Relaxed structures: Ti2Au

Films of Ti2Au with (001) faces were cut to different thicknesses. Each has the bulk's composition, and bare surfaces. The in-plane lattice was held at the bulk's, and all atoms relaxed.

Ti2Au (I4/mmm), relaxed in vdW-DF-cx (VASP):
{"group": "I4/mmm", "cell": {"a": 2.995, "c": 11.137}, "sites": [["Au", "2a", 0, 0, 0], ["Ti", "4e", 0, 0, 0.3316]]}

Ti2Au (I4/mmm), relaxed in r2SCAN-L (VASP):
{"group": "I4/mmm", "cell": {"a": 3.014, "c": 11.316}, "sites": [["Au", "2a", 0, 0, 0], ["Ti", "4e", 0, 0, 0.3312]]}

The (001) surface of Ti2Au (I4/mmm), 5.6 Å film, relaxed in r2SCAN (our DFT code):
3
Lattice="3.0129 0 0 0 3.0129 0 0 0 16.7489" pbc="T T F"
Ti 0 0 6.544
Au 1.506 1.506 8.374
Ti 0 0 10.205

The (001) surface of Ti2Au (I4/mmm), 5.6 Å film, relaxed in PBEsol (our DFT code):
3
Lattice="2.9883 0 0 0 2.9883 0 0 0 16.7489" pbc="T T F"
Ti 0 0 6.562
Au 1.494 1.494 8.374
Ti 0 0 10.187

The (001) surface of Ti2Au (I4/mmm), 5.6 Å film, relaxed in vdW-DF-cx (VASP):
3
Lattice="2.9947 0 0 0 2.9947 0 0 0 16.7489" pbc="T T F"
Ti 0 0 6.548
Au 1.497 1.497 8.374
Ti 0 0 10.201

The (001) surface of Ti2Au (I4/mmm), 5.6 Å film, relaxed in r2SCAN-L (VASP):
3
Lattice="3.0139 0 0 0 3.0139 0 0 0 16.7489" pbc="T T F"
Ti 0 0 6.512
Au 1.507 1.507 8.374
Ti 0 0 10.237

The (001) surface of Ti2Au (I4/mmm), 11.1 Å film, relaxed in r2SCAN (our DFT code):
6
Lattice="3.0129 0 0 0 3.0129 0 0 0 22.3175" pbc="T T F"
Ti 0 0 6.534
Au 1.506 1.506 8.418
Ti 0 0 10.253
Ti 1.506 1.506 12.065
Au 0 0 13.899
Ti 1.506 1.506 15.783

The (001) surface of Ti2Au (I4/mmm), 11.1 Å film, relaxed in PBEsol (our DFT code):
6
Lattice="2.9883 0 0 0 2.9883 0 0 0 22.3175" pbc="T T F"
Ti 0 0 6.567
Au 1.494 1.494 8.43
Ti 0 0 10.259
Ti 1.494 1.494 12.059
Au 0 0 13.888
Ti 1.494 1.494 15.75

The (001) surface of Ti2Au (I4/mmm), 11.1 Å film, relaxed in vdW-DF-cx (VASP):
6
Lattice="2.9947 0 0 0 2.9947 0 0 0 22.3175" pbc="T T F"
Ti 0 0 6.554
Au 1.497 1.497 8.434
Ti 0 0 10.261
Ti 1.497 1.497 12.056
Au 0 0 13.884
Ti 1.497 1.497 15.763

The (001) surface of Ti2Au (I4/mmm), 16.7 Å film, relaxed in r2SCAN (our DFT code):
9
Lattice="3.0129 0 0 0 3.0129 0 0 0 27.8862" pbc="T T F"
Ti 0 0 6.506
Au 1.506 1.506 8.386
Ti 0 0 10.218
Ti 1.506 1.506 12.05
Au 0 0 13.943
Ti 1.506 1.506 15.837
Ti 0 0 17.668
Au 1.506 1.506 19.5
Ti 0 0 21.38

The (001) surface of Ti2Au (I4/mmm), 16.7 Å film, relaxed in PBEsol (our DFT code):
9
Lattice="2.9883 0 0 0 2.9883 0 0 0 27.8862" pbc="T T F"
Ti 0 0 6.563
Au 1.494 1.494 8.419
Ti 0 0 10.248
Ti 1.494 1.494 12.063
Au 0 0 13.943
Ti 1.494 1.494 15.823
Ti 0 0 17.638
Au 1.494 1.494 19.467
Ti 0 0 21.324

The (001) surface of Ti2Au (I4/mmm), 16.7 Å film, relaxed in vdW-DF-cx (VASP):
9
Lattice="2.9947 0 0 0 2.9947 0 0 0 27.8862" pbc="T T F"
Ti 0 0 6.55
Au 1.497 1.497 8.424
Ti 0 0 10.251
Ti 1.497 1.497 12.061
Au 0 0 13.943
Ti 1.497 1.497 15.825
Ti 0 0 17.635
Au 1.497 1.497 19.462
Ti 0 0 21.336

The (001) surface of Ti2Au (I4/mmm), 22.3 Å film, relaxed in r2SCAN (our DFT code):
12
Lattice="3.0129 0 0 0 3.0129 0 0 0 33.4548" pbc="T T F"
Ti 0 0 6.485
Au 1.506 1.506 8.367
Ti 0 0 10.198
Ti 1.506 1.506 12.026
Au 0 0 13.914
Ti 1.506 1.506 15.806
Ti 0 0 17.648
Au 1.506 1.506 19.541
Ti 0 0 21.428
Ti 1.506 1.506 23.257
Au 0 0 25.088
Ti 1.506 1.506 26.97

The (001) surface of Ti2Au (I4/mmm), 22.3 Å film, relaxed in PBEsol (our DFT code):
12
Lattice="2.9883 0 0 0 2.9883 0 0 0 33.4548" pbc="T T F"
Ti 0 0 6.561
Au 1.494 1.494 8.419
Ti 0 0 10.247
Ti 1.494 1.494 12.06
Au 0 0 13.934
Ti 1.494 1.494 15.815
Ti 0 0 17.639
Au 1.494 1.494 19.521
Ti 0 0 21.395
Ti 1.494 1.494 23.208
Au 0 0 25.035
Ti 1.494 1.494 26.894

The (001) surface of Ti2Au (I4/mmm), 22.3 Å film, relaxed in vdW-DF-cx (VASP):
12
Lattice="2.9947 0 0 0 2.9947 0 0 0 33.4548" pbc="T T F"
Ti 0 0 6.547
Au 1.497 1.497 8.423
Ti 0 0 10.249
Ti 1.497 1.497 12.057
Au 0 0 13.933
Ti 1.497 1.497 15.817
Ti 0 0 17.638
Au 1.497 1.497 19.522
Ti 0 0 21.397
Ti 1.497 1.497 23.206
Au 0 0 25.032
Ti 1.497 1.497 26.908
